Relaxed structures from a DFT study of these cases:
- a 2-atom Au cluster on TiN(111), with a full layer of NH in the places of the next N
- a single Au adatom on TiN(111), with a full layer of NH in the places of the next N
- a 3-atom Au cluster on TiN(111), with a full layer of NH in the places of the next N
- a 4-atom Au cluster on TiN(111), with a full layer of NH in the places of the next N
- a 5-atom Au cluster on TiN(111), with a full layer of NH in the places of the next N
- a 6-atom Au cluster on TiN(111), with a full layer of NH in the places of the next N

They can include metastable forms and reference structures, such as a clean host or a free molecule. Learned potentials proposed many of the starting structures, and made any amorphous part.

A slab (Au2H12N48O12Ti48), relaxed in r2SCAN+rVV10 with the first 48 atoms held:
122
Lattice="10.3475 0 0 -5.1737 8.9612 0 0 0 28.9" pbc="T T F"
O 1.725 0 2
O 6.898 0 2
O -0.862 1.494 2
O 4.311 1.494 2
O 1.725 2.987 2
O 6.898 2.987 2
O -0.862 4.481 2
O 4.311 4.481 2
O -3.449 5.974 2
O 1.725 5.974 2
O -0.862 7.468 2
O 4.311 7.468 2
Ti 3.449 0 2.95
Ti 8.623 0 2.95
Ti 0.862 1.494 2.95
Ti 6.036 1.494 2.95
Ti -1.725 2.987 2.95
Ti 3.449 2.987 2.95
Ti 0.862 4.481 2.95
Ti 6.036 4.481 2.95
Ti -1.725 5.974 2.95
Ti 3.449 5.974 2.95
Ti -4.312 7.468 2.95
Ti 0.862 7.468 2.95
N 0 0 4.17
N 5.174 0 4.17
N 2.587 1.494 4.17
N 7.761 1.494 4.17
N 0 2.987 4.17
N 5.174 2.987 4.17
N -2.587 4.481 4.17
N 2.587 4.481 4.17
N 0 5.974 4.17
N 5.174 5.974 4.17
N -2.587 7.468 4.17
N 2.587 7.468 4.17
Ti 1.725 0 5.389
Ti 6.898 0 5.389
Ti -0.862 1.494 5.389
Ti 4.311 1.494 5.389
Ti 1.725 2.987 5.389
Ti 6.898 2.987 5.389
Ti -0.862 4.481 5.389
Ti 4.311 4.481 5.389
Ti -3.449 5.974 5.389
Ti 1.725 5.974 5.389
Ti -0.862 7.468 5.389
Ti 4.311 7.468 5.389
N 8.62 0.002 6.606
N 0.861 1.493 6.603
N 6.034 1.493 6.602
N -1.726 2.989 6.603
N 3.446 2.985 6.605
N 0.867 4.481 6.607
N 6.034 4.481 6.604
N -1.723 5.974 6.602
N 3.45 5.974 6.607
N 0.867 7.467 6.607
N 6.034 7.467 6.605
N -1.726 8.959 6.603
Ti 5.173 0.001 7.813
Ti 10.345 0.001 7.821
Ti 2.579 1.486 7.82
Ti 7.752 1.501 7.82
Ti 0 2.985 7.814
Ti 5.17 2.984 7.817
Ti -2.585 4.487 7.817
Ti 2.595 4.484 7.83
Ti -0.005 5.973 7.815
Ti 5.169 5.974 7.828
Ti -2.585 7.46 7.82
Ti 2.595 7.462 7.83
N 1.724 0.004 9.04
N 6.894 0.003 9.039
N -0.864 1.496 9.042
N 4.31 1.491 9.043
N 1.721 2.984 9.041
N 6.896 2.984 9.038
N -0.864 4.483 9.043
N -3.447 5.974 9.042
N -0.864 7.465 9.043
N 4.305 4.488 9.055
N 1.752 5.973 9.06
N 4.307 7.459 9.058
Ti 6.036 4.442 10.222
Ti -4.312 7.504 10.235
Ti 8.623 0.006 10.268
Ti 0.856 1.5 10.293
Ti 6.029 1.488 10.293
Ti 3.45 2.983 10.27
Ti 8.62 2.989 10.269
Ti 0.861 4.483 10.267
Ti -1.731 5.974 10.293
Ti 0.858 7.467 10.263
Ti -1.73 8.959 10.271
Ti 3.472 5.974 10.362
N -0.004 0.012 11.338
N 2.583 1.49 11.342
N 7.756 1.497 11.342
N -0.005 2.991 11.343
N 5.171 2.978 11.338
N 2.564 4.452 11.34
N 7.75 4.484 11.347
N -0.002 5.974 11.339
N -2.594 7.465 11.346
N 2.56 7.498 11.335
N -0.005 8.957 11.342
N 5.236 5.98 11.458
H 6.095 5.883 12.01
H 2.594 1.507 12.357
H 7.769 1.483 12.357
H -0.005 3.004 12.358
H 5.154 3.067 12.351
H 2.527 4.432 12.359
H 7.783 4.409 12.36
H 0.062 5.978 12.353
H -2.586 7.519 12.361
H 2.506 7.535 12.353
H -0.004 8.944 12.357
H 5.147 8.88 12.35
Au 4.184 6.03 13.302
Au 2.855 6.104 15.405

A slab (Au2H12N48O12Ti48, net moment 0.5 μB), relaxed in RPBE with the first 48 atoms held:
122
Lattice="10.3475 0 0 -5.1737 8.9612 0 0 0 28.9" pbc="T T F"
O 1.725 0 2
O 6.898 0 2
O -0.862 1.494 2
O 4.311 1.494 2
O 1.725 2.987 2
O 6.898 2.987 2
O -0.862 4.481 2
O 4.311 4.481 2
O -3.449 5.974 2
O 1.725 5.974 2
O -0.862 7.468 2
O 4.311 7.468 2
Ti 3.449 0 2.95
Ti 8.623 0 2.95
Ti 0.862 1.494 2.95
Ti 6.036 1.494 2.95
Ti -1.725 2.987 2.95
Ti 3.449 2.987 2.95
Ti 0.862 4.481 2.95
Ti 6.036 4.481 2.95
Ti -1.725 5.974 2.95
Ti 3.449 5.974 2.95
Ti -4.312 7.468 2.95
Ti 0.862 7.468 2.95
N 0 0 4.17
N 5.174 0 4.17
N 2.587 1.494 4.17
N 7.761 1.494 4.17
N 0 2.987 4.17
N 5.174 2.987 4.17
N -2.587 4.481 4.17
N 2.587 4.481 4.17
N 0 5.974 4.17
N 5.174 5.974 4.17
N -2.587 7.468 4.17
N 2.587 7.468 4.17
Ti 1.725 0 5.389
Ti 6.898 0 5.389
Ti -0.862 1.494 5.389
Ti 4.311 1.494 5.389
Ti 1.725 2.987 5.389
Ti 6.898 2.987 5.389
Ti -0.862 4.481 5.389
Ti 4.311 4.481 5.389
Ti -3.449 5.974 5.389
Ti 1.725 5.974 5.389
Ti -0.862 7.468 5.389
Ti 4.311 7.468 5.389
N 3.449 -0.001 6.639
N 8.622 0 6.638
N 0.862 1.494 6.636
N 6.034 1.494 6.639
N -1.725 2.987 6.638
N 3.45 2.988 6.639
N 0.863 4.482 6.639
N 6.036 4.481 6.64
N -1.725 5.974 6.641
N 3.449 5.975 6.64
N -4.311 7.467 6.639
N 0.862 7.468 6.64
Ti 0.001 -0.001 7.871
Ti 2.585 1.494 7.872
Ti 7.756 1.494 7.876
Ti -0.001 2.989 7.873
Ti 5.173 2.987 7.881
Ti -2.586 4.477 7.881
Ti 2.588 4.483 7.878
Ti 0.002 5.973 7.882
Ti 5.176 5.974 7.88
Ti -2.587 7.466 7.881
Ti 2.586 7.469 7.881
Ti -0.001 8.96 7.881
N 6.896 0 9.123
N -0.862 1.495 9.11
N 4.313 1.494 9.119
N 1.724 2.989 9.114
N 6.899 2.987 9.124
N -0.863 4.482 9.123
N 4.311 4.481 9.122
N 1.723 5.973 9.125
N 6.896 5.975 9.124
N -0.863 7.47 9.124
N 4.312 7.465 9.119
N -3.449 8.959 9.116
Ti 3.447 0.011 10.382
Ti 0.864 1.49 10.361
Ti 6.049 1.496 10.388
Ti -1.719 2.988 10.377
Ti 3.448 2.979 10.375
Ti 0.856 4.474 10.379
Ti 6.035 4.483 10.382
Ti -1.729 5.981 10.381
Ti 3.441 5.967 10.383
Ti 0.861 7.468 10.387
Ti 6.027 7.477 10.387
Ti 3.453 8.96 10.363
N 5.176 0.001 11.471
N 10.344 0.002 11.457
N 2.589 1.495 11.457
N 7.77 1.491 11.467
N 0 2.983 11.462
N 5.175 2.987 11.467
N -2.587 4.484 11.467
N 2.585 4.474 11.468
N -0.003 5.975 11.469
N 5.171 5.974 11.47
N -2.588 7.471 11.467
N 2.588 7.467 11.466
H 5.13 0.029 12.491
H -0.036 0.095 12.487
H 2.508 1.519 12.493
H 7.859 1.464 12.488
H 0.033 2.903 12.483
H 5.154 2.978 12.488
H 2.57 4.43 12.489
H -2.575 4.46 12.487
H -0.001 5.958 12.489
H 5.168 5.994 12.491
H -2.608 7.503 12.487
H 2.621 7.505 12.486
Au -0.455 0.925 14.875
Au 1.99 1.817 14.883

A slab (Au2H12N48O12Ti48, net moment 0.6 μB), relaxed in PBEsol with the first 48 atoms held:
122
Lattice="10.3475 0 0 -5.1737 8.9612 0 0 0 28.9" pbc="T T F"
O 1.725 0 2
O 6.898 0 2
O -0.862 1.494 2
O 4.311 1.494 2
O 1.725 2.987 2
O 6.898 2.987 2
O -0.862 4.481 2
O 4.311 4.481 2
O -3.449 5.974 2
O 1.725 5.974 2
O -0.862 7.468 2
O 4.311 7.468 2
Ti 3.449 0 2.95
Ti 8.623 0 2.95
Ti 0.862 1.494 2.95
Ti 6.036 1.494 2.95
Ti -1.725 2.987 2.95
Ti 3.449 2.987 2.95
Ti 0.862 4.481 2.95
Ti 6.036 4.481 2.95
Ti -1.725 5.974 2.95
Ti 3.449 5.974 2.95
Ti -4.312 7.468 2.95
Ti 0.862 7.468 2.95
N 0 0 4.17
N 5.174 0 4.17
N 2.587 1.494 4.17
N 7.761 1.494 4.17
N 0 2.987 4.17
N 5.174 2.987 4.17
N -2.587 4.481 4.17
N 2.587 4.481 4.17
N 0 5.974 4.17
N 5.174 5.974 4.17
N -2.587 7.468 4.17
N 2.587 7.468 4.17
Ti 1.725 0 5.389
Ti 6.898 0 5.389
Ti -0.862 1.494 5.389
Ti 4.311 1.494 5.389
Ti 1.725 2.987 5.389
Ti 6.898 2.987 5.389
Ti -0.862 4.481 5.389
Ti 4.311 4.481 5.389
Ti -3.449 5.974 5.389
Ti 1.725 5.974 5.389
Ti -0.862 7.468 5.389
Ti 4.311 7.468 5.389
N 8.621 0 6.589
N 0.863 1.494 6.587
N 6.033 1.494 6.593
N 3.45 2.988 6.592
N 8.621 2.988 6.589
N 0.863 4.482 6.589
N 6.036 4.48 6.594
N -1.724 5.975 6.594
N 3.45 5.975 6.592
N -4.31 7.466 6.591
N 0.861 7.469 6.593
N -1.724 8.96 6.593
Ti 5.171 0 7.804
Ti 2.586 1.493 7.788
Ti 7.756 1.495 7.79
Ti -0.001 2.99 7.785
Ti 5.171 2.986 7.803
Ti -2.586 4.477 7.801
Ti 2.59 4.486 7.796
Ti 0.004 5.973 7.8
Ti 5.176 5.975 7.8
Ti -2.586 7.466 7.804
Ti 2.586 7.468 7.796
Ti -5.172 8.96 7.785
N 6.895 0.001 9.01
N -0.862 1.495 8.992
N 4.316 1.492 9.016
N 1.726 2.988 8.997
N 6.899 2.987 9.016
N -0.864 4.482 9.012
N 4.311 4.481 9.016
N -3.452 5.977 9.019
N 1.724 5.974 9.017
N -0.865 7.472 9.019
N 4.312 7.463 9.008
N -3.447 8.958 9.007
Ti 0.861 1.489 10.208
Ti -1.715 2.986 10.24
Ti 3.448 2.978 10.237
Ti 0.853 4.47 10.232
Ti 6.036 4.487 10.243
Ti -1.731 5.985 10.246
Ti 0.862 7.465 10.244
Ti 3.451 8.959 10.207
Ti 3.448 0.021 10.26
Ti 6.063 1.497 10.258
Ti 3.434 5.962 10.253
Ti 6.022 7.481 10.252
N 5.179 0 11.306
N 10.341 0.004 11.28
N 2.584 1.502 11.294
N 7.777 1.487 11.297
N 0.001 2.981 11.284
N 5.178 2.99 11.299
N -2.586 4.485 11.299
N 2.581 4.469 11.303
N -0.003 5.974 11.298
N 5.17 5.975 11.304
N -2.59 7.473 11.304
N 2.587 7.468 11.297
H 5.186 0.022 12.33
H 10.247 0.158 12.314
H 7.983 1.446 12.33
H 2.382 1.578 12.334
H 0.095 2.855 12.318
H 5.148 2.972 12.323
H -2.551 4.425 12.321
H 2.519 4.367 12.326
H 0.019 5.929 12.321
H 5.155 6.002 12.328
H -2.624 7.522 12.327
H 2.643 7.556 12.319
Au 9.31 1.097 14.175
Au 1.326 2.101 14.194

A slab (Au2H12N48O12Ti48), relaxed in RPBE with the first 48 atoms held:
122
Lattice="10.3475 0 0 -5.1737 8.9612 0 0 0 28.9" pbc="T T F"
O 1.725 0 2
O 6.898 0 2
O -0.862 1.494 2
O 4.311 1.494 2
O 1.725 2.987 2
O 6.898 2.987 2
O -0.862 4.481 2
O 4.311 4.481 2
O -3.449 5.974 2
O 1.725 5.974 2
O -0.862 7.468 2
O 4.311 7.468 2
Ti 3.449 0 2.95
Ti 8.623 0 2.95
Ti 0.862 1.494 2.95
Ti 6.036 1.494 2.95
Ti -1.725 2.987 2.95
Ti 3.449 2.987 2.95
Ti 0.862 4.481 2.95
Ti 6.036 4.481 2.95
Ti -1.725 5.974 2.95
Ti 3.449 5.974 2.95
Ti -4.312 7.468 2.95
Ti 0.862 7.468 2.95
N 0 0 4.17
N 5.174 0 4.17
N 2.587 1.494 4.17
N 7.761 1.494 4.17
N 0 2.987 4.17
N 5.174 2.987 4.17
N -2.587 4.481 4.17
N 2.587 4.481 4.17
N 0 5.974 4.17
N 5.174 5.974 4.17
N -2.587 7.468 4.17
N 2.587 7.468 4.17
Ti 1.725 0 5.389
Ti 6.898 0 5.389
Ti -0.862 1.494 5.389
Ti 4.311 1.494 5.389
Ti 1.725 2.987 5.389
Ti 6.898 2.987 5.389
Ti -0.862 4.481 5.389
Ti 4.311 4.481 5.389
Ti -3.449 5.974 5.389
Ti 1.725 5.974 5.389
Ti -0.862 7.468 5.389
Ti 4.311 7.468 5.389
N 8.621 0.002 6.641
N 0.861 1.494 6.637
N 6.034 1.493 6.636
N -1.726 2.989 6.638
N 3.447 2.986 6.64
N 0.866 4.482 6.642
N 6.034 4.481 6.639
N -1.723 5.974 6.637
N 3.451 5.974 6.642
N 0.866 7.466 6.642
N 6.034 7.467 6.64
N -1.726 8.959 6.638
Ti -0.002 0.002 7.879
Ti 5.174 0 7.874
Ti 2.579 1.488 7.88
Ti 7.752 1.501 7.88
Ti 0 2.987 7.875
Ti 5.171 2.984 7.876
Ti -2.585 4.488 7.879
Ti 2.595 4.485 7.891
Ti -0.006 5.974 7.876
Ti 5.171 5.974 7.889
Ti -2.586 7.46 7.881
Ti 2.594 7.462 7.891
N 1.722 0.003 9.116
N 6.895 0.001 9.117
N -0.864 1.497 9.117
N 4.31 1.49 9.117
N 1.721 2.987 9.118
N 6.895 2.986 9.115
N -0.863 4.485 9.121
N 4.307 4.487 9.131
N -3.45 5.975 9.122
N 1.752 5.974 9.138
N -0.863 7.464 9.121
N 4.309 7.46 9.133
Ti 6.035 4.441 10.322
Ti -4.313 7.504 10.335
Ti 8.623 0.008 10.362
Ti 0.855 1.501 10.387
Ti 6.029 1.486 10.387
Ti 3.45 2.98 10.363
Ti 8.619 2.989 10.363
Ti 0.862 4.484 10.367
Ti -1.734 5.974 10.391
Ti 0.859 7.466 10.364
Ti -1.731 8.958 10.365
Ti 3.481 5.973 10.467
N -0.004 0.017 11.459
N 2.583 1.49 11.465
N 7.756 1.498 11.464
N -0.007 2.992 11.465
N 5.171 2.973 11.459
N 2.568 4.458 11.462
N 7.748 4.484 11.474
N -0.002 5.974 11.467
N -2.596 7.466 11.472
N 2.565 7.493 11.458
N -0.006 8.957 11.465
N 5.2 5.984 11.61
H 6.087 5.883 12.127
H 2.594 1.498 12.485
H 7.765 1.488 12.484
H -0.01 2.996 12.486
H 5.161 3.053 12.477
H 2.582 4.443 12.486
H 7.783 4.406 12.492
H 0.046 5.977 12.488
H -2.583 7.519 12.492
H 2.57 7.508 12.482
H 5.154 8.89 12.477
H -0.012 8.952 12.485
Au 4.305 6.027 13.615
Au 3.241 6.069 15.923

A slab (Au2H12N48O12Ti48), relaxed in PBEsol with the first 48 atoms held:
122
Lattice="10.3475 0 0 -5.1737 8.9612 0 0 0 28.9" pbc="T T F"
O 1.725 0 2
O 6.898 0 2
O -0.862 1.494 2
O 4.311 1.494 2
O 1.725 2.987 2
O 6.898 2.987 2
O -0.862 4.481 2
O 4.311 4.481 2
O -3.449 5.974 2
O 1.725 5.974 2
O -0.862 7.468 2
O 4.311 7.468 2
Ti 3.449 0 2.95
Ti 8.623 0 2.95
Ti 0.862 1.494 2.95
Ti 6.036 1.494 2.95
Ti -1.725 2.987 2.95
Ti 3.449 2.987 2.95
Ti 0.862 4.481 2.95
Ti 6.036 4.481 2.95
Ti -1.725 5.974 2.95
Ti 3.449 5.974 2.95
Ti -4.312 7.468 2.95
Ti 0.862 7.468 2.95
N 0 0 4.17
N 5.174 0 4.17
N 2.587 1.494 4.17
N 7.761 1.494 4.17
N 0 2.987 4.17
N 5.174 2.987 4.17
N -2.587 4.481 4.17
N 2.587 4.481 4.17
N 0 5.974 4.17
N 5.174 5.974 4.17
N -2.587 7.468 4.17
N 2.587 7.468 4.17
Ti 1.725 0 5.389
Ti 6.898 0 5.389
Ti -0.862 1.494 5.389
Ti 4.311 1.494 5.389
Ti 1.725 2.987 5.389
Ti 6.898 2.987 5.389
Ti -0.862 4.481 5.389
Ti 4.311 4.481 5.389
Ti -3.449 5.974 5.389
Ti 1.725 5.974 5.389
Ti -0.862 7.468 5.389
Ti 4.311 7.468 5.389
N 8.62 0.001 6.593
N 0.861 1.494 6.59
N 6.035 1.493 6.59
N -1.726 2.989 6.59
N 3.446 2.986 6.593
N 0.866 4.482 6.595
N 6.034 4.482 6.592
N -1.722 5.974 6.591
N 3.451 5.974 6.596
N 0.866 7.466 6.595
N 6.034 7.467 6.592
N -1.726 8.96 6.59
Ti 5.173 0.001 7.795
Ti 10.344 0.002 7.8
Ti 2.58 1.488 7.801
Ti 7.753 1.5 7.801
Ti 0 2.987 7.796
Ti 5.17 2.984 7.797
Ti -2.585 4.487 7.799
Ti 2.594 4.486 7.81
Ti -0.003 5.974 7.797
Ti 5.17 5.974 7.809
Ti -2.585 7.462 7.801
Ti 2.594 7.462 7.81
N 1.724 0.005 9.008
N 6.894 0.002 9.009
N -0.864 1.497 9.011
N 4.31 1.491 9.011
N 1.72 2.986 9.01
N 6.896 2.984 9.007
N -0.863 4.484 9.013
N 4.306 4.489 9.023
N -3.449 5.974 9.012
N 1.754 5.974 9.032
N -0.863 7.465 9.012
N 4.307 7.459 9.025
Ti 3.445 -0.001 10.226
Ti 8.622 0.006 10.224
Ti 0.854 1.498 10.247
Ti 6.028 1.489 10.246
Ti 3.449 2.981 10.225
Ti 8.62 2.987 10.224
Ti 6.037 4.437 10.179
Ti 0.86 4.483 10.227
Ti -1.731 5.974 10.246
Ti -4.31 7.509 10.188
Ti 0.858 7.467 10.224
Ti 3.475 5.974 10.323
N -0.004 0.013 11.296
N 2.582 1.49 11.299
N 7.756 1.499 11.299
N -0.007 2.991 11.3
N 5.17 2.978 11.296
N 2.564 4.449 11.299
N 7.748 4.487 11.307
N -0.002 5.975 11.3
N -2.595 7.465 11.304
N 2.561 7.501 11.296
N -0.006 8.958 11.3
N 5.238 5.98 11.424
H 6.149 5.894 11.919
H 2.592 1.508 12.322
H 7.768 1.475 12.322
H 0 2.995 12.324
H 5.147 3.087 12.315
H 7.784 4.397 12.327
H 2.559 4.45 12.33
H 0.039 5.978 12.324
H -2.585 7.529 12.326
H 2.542 7.504 12.328
H -0.002 8.95 12.323
H 5.141 8.853 12.314
Au 4.189 6.006 13.227
Au 2.938 6.043 15.377

A slab (Au3H12N48O12Ti48), relaxed in r2SCAN+rVV10 with the first 48 atoms held:
123
Lattice="10.3475 0 0 -5.1737 8.9612 0 0 0 28.9" pbc="T T F"
O 1.725 0 2
O 6.898 0 2
O -0.862 1.494 2
O 4.311 1.494 2
O 1.725 2.987 2
O 6.898 2.987 2
O -0.862 4.481 2
O 4.311 4.481 2
O -3.449 5.974 2
O 1.725 5.974 2
O -0.862 7.468 2
O 4.311 7.468 2
Ti 3.449 0 2.95
Ti 8.623 0 2.95
Ti 0.862 1.494 2.95
Ti 6.036 1.494 2.95
Ti -1.725 2.987 2.95
Ti 3.449 2.987 2.95
Ti 0.862 4.481 2.95
Ti 6.036 4.481 2.95
Ti -1.725 5.974 2.95
Ti 3.449 5.974 2.95
Ti -4.312 7.468 2.95
Ti 0.862 7.468 2.95
N 0 0 4.17
N 5.174 0 4.17
N 2.587 1.494 4.17
N 7.761 1.494 4.17
N 0 2.987 4.17
N 5.174 2.987 4.17
N -2.587 4.481 4.17
N 2.587 4.481 4.17
N 0 5.974 4.17
N 5.174 5.974 4.17
N -2.587 7.468 4.17
N 2.587 7.468 4.17
Ti 1.725 0 5.389
Ti 6.898 0 5.389
Ti -0.862 1.494 5.389
Ti 4.311 1.494 5.389
Ti 1.725 2.987 5.389
Ti 6.898 2.987 5.389
Ti -0.862 4.481 5.389
Ti 4.311 4.481 5.389
Ti -3.449 5.974 5.389
Ti 1.725 5.974 5.389
Ti -0.862 7.468 5.389
Ti 4.311 7.468 5.389
N 3.446 0 6.605
N 8.625 0 6.603
N 0.862 1.494 6.608
N 6.036 1.494 6.601
N -1.723 2.989 6.605
N 3.447 2.986 6.606
N 0.863 4.48 6.606
N 6.037 4.482 6.605
N -1.726 5.976 6.606
N 3.45 5.972 6.605
N -4.312 7.468 6.608
N 0.862 7.467 6.602
Ti 5.172 0.002 7.804
Ti 10.345 0 7.825
Ti 2.584 1.492 7.824
Ti 7.763 1.493 7.808
Ti 0 2.99 7.821
Ti 5.173 2.986 7.811
Ti -2.585 4.486 7.819
Ti 2.587 4.477 7.819
Ti -0.002 5.974 7.814
Ti 5.173 5.971 7.819
Ti -2.588 7.469 7.824
Ti 2.591 7.466 7.809
N 6.901 0.001 9.027
N 4.308 1.495 9.04
N 9.485 1.492 9.047
N 6.899 2.988 9.031
N -0.863 4.482 9.049
N 4.31 4.48 9.046
N 1.725 5.972 9.034
N -0.867 7.466 9.04
N 4.311 7.47 9.048
N 1.726 0 9.053
N 1.727 2.988 9.052
N -3.446 5.974 9.051
Ti 8.615 0.001 10.3
Ti 0.87 1.493 10.295
Ti 6.029 1.495 10.262
Ti 3.458 3.001 10.305
Ti 8.619 2.973 10.281
Ti 0.86 4.484 10.291
Ti 6.032 4.479 10.282
Ti -1.719 5.958 10.313
Ti 3.445 5.992 10.286
Ti -4.305 7.468 10.291
Ti 0.856 7.47 10.256
Ti -1.714 8.959 10.294
N 0.001 0.001 11.346
N 2.591 1.495 11.348
N 7.752 1.493 11.327
N -0.001 2.984 11.341
N 5.178 2.986 11.329
N 2.583 4.493 11.349
N 7.754 4.468 11.346
N 0.004 5.976 11.335
N 5.173 5.975 11.342
N 2.58 7.473 11.327
N 0.002 8.96 11.318
N -2.582 7.466 11.35
H 5.309 0.004 12.345
H 7.632 1.516 12.35
H 2.64 1.499 12.363
H 5.325 2.916 12.354
H -0.041 3.006 12.357
H 7.715 4.357 12.362
H 2.581 4.556 12.366
H 5.148 5.949 12.357
H 0.132 6.104 12.354
H 2.44 7.448 12.35
H -2.538 7.464 12.366
H 5.12 8.96 12.36
Au 6.476 0.267 14.307
Au 6.499 2.806 14.333
Au 1.264 6.691 14.341

A slab (Au3H12N48O12Ti48), relaxed in r2SCAN+rVV10 with the first 48 atoms held:
123
Lattice="10.3475 0 0 -5.1737 8.9612 0 0 0 28.9" pbc="T T F"
O 1.725 0 2
O 6.898 0 2
O -0.862 1.494 2
O 4.311 1.494 2
O 1.725 2.987 2
O 6.898 2.987 2
O -0.862 4.481 2
O 4.311 4.481 2
O -3.449 5.974 2
O 1.725 5.974 2
O -0.862 7.468 2
O 4.311 7.468 2
Ti 3.449 0 2.95
Ti 8.623 0 2.95
Ti 0.862 1.494 2.95
Ti 6.036 1.494 2.95
Ti -1.725 2.987 2.95
Ti 3.449 2.987 2.95
Ti 0.862 4.481 2.95
Ti 6.036 4.481 2.95
Ti -1.725 5.974 2.95
Ti 3.449 5.974 2.95
Ti -4.312 7.468 2.95
Ti 0.862 7.468 2.95
N 0 0 4.17
N 5.174 0 4.17
N 2.587 1.494 4.17
N 7.761 1.494 4.17
N 0 2.987 4.17
N 5.174 2.987 4.17
N -2.587 4.481 4.17
N 2.587 4.481 4.17
N 0 5.974 4.17
N 5.174 5.974 4.17
N -2.587 7.468 4.17
N 2.587 7.468 4.17
Ti 1.725 0 5.389
Ti 6.898 0 5.389
Ti -0.862 1.494 5.389
Ti 4.311 1.494 5.389
Ti 1.725 2.987 5.389
Ti 6.898 2.987 5.389
Ti -0.862 4.481 5.389
Ti 4.311 4.481 5.389
Ti -3.449 5.974 5.389
Ti 1.725 5.974 5.389
Ti -0.862 7.468 5.389
Ti 4.311 7.468 5.389
N 3.449 0 6.606
N 8.623 0.001 6.604
N 0.862 1.495 6.605
N 6.037 1.492 6.604
N -1.725 2.987 6.607
N 3.449 2.986 6.603
N 0.859 4.481 6.605
N 6.038 4.48 6.603
N -1.725 5.974 6.608
N 3.449 5.975 6.601
N -4.31 7.469 6.605
N 0.86 7.467 6.606
Ti 0.003 0.006 7.817
Ti 2.584 1.493 7.815
Ti 7.758 1.492 7.818
Ti -0.001 2.988 7.823
Ti 5.178 2.984 7.81
Ti 2.585 4.484 7.804
Ti 7.759 4.48 7.824
Ti -0.003 5.973 7.824
Ti 5.175 5.973 7.807
Ti -2.587 7.471 7.822
Ti 2.586 7.466 7.809
Ti 0 8.959 7.821
N 6.896 0 9.044
N -0.859 1.494 9.049
N 4.313 1.491 9.038
N 1.721 2.985 9.04
N 6.898 2.988 9.049
N 4.313 4.482 9.027
N -3.449 5.973 9.045
N 1.723 5.975 9.041
N 4.312 7.467 9.029
N 1.724 0.002 9.05
N -0.862 4.481 9.052
N -0.86 7.469 9.054
Ti 3.448 0.004 10.297
Ti 8.62 0 10.271
Ti 0.864 1.473 10.315
Ti 6.032 1.514 10.295
Ti -1.719 2.987 10.292
Ti 3.445 2.99 10.253
Ti 0.872 4.477 10.29
Ti 6.03 4.483 10.295
Ti -1.716 5.974 10.296
Ti 3.442 5.976 10.269
Ti 0.871 7.479 10.301
Ti 6.031 7.456 10.28
N 2.591 1.497 11.34
N 7.762 1.492 11.341
N 5.169 2.995 11.329
N -2.586 4.482 11.345
N 2.589 4.478 11.318
N 0.005 5.975 11.346
N 5.168 5.975 11.325
N -2.588 7.464 11.342
N 2.591 7.468 11.328
N 5.167 8.949 11.338
N 5.174 0.01 11.352
N 0.005 2.986 11.351
H 2.704 4.469 12.343
H 5.183 0.044 12.368
H 7.76 1.445 12.357
H 2.677 1.652 12.354
H 0.047 2.983 12.366
H 5.01 3.009 12.352
H 7.704 4.476 12.359
H 0.057 5.973 12.361
H 5.053 5.978 12.351
H -2.646 7.479 12.357
H 2.738 7.453 12.351
H 5.082 8.799 12.355
Au 3.733 2.734 14.335
Au 3.89 5.269 14.303
Au 4.049 7.802 14.338
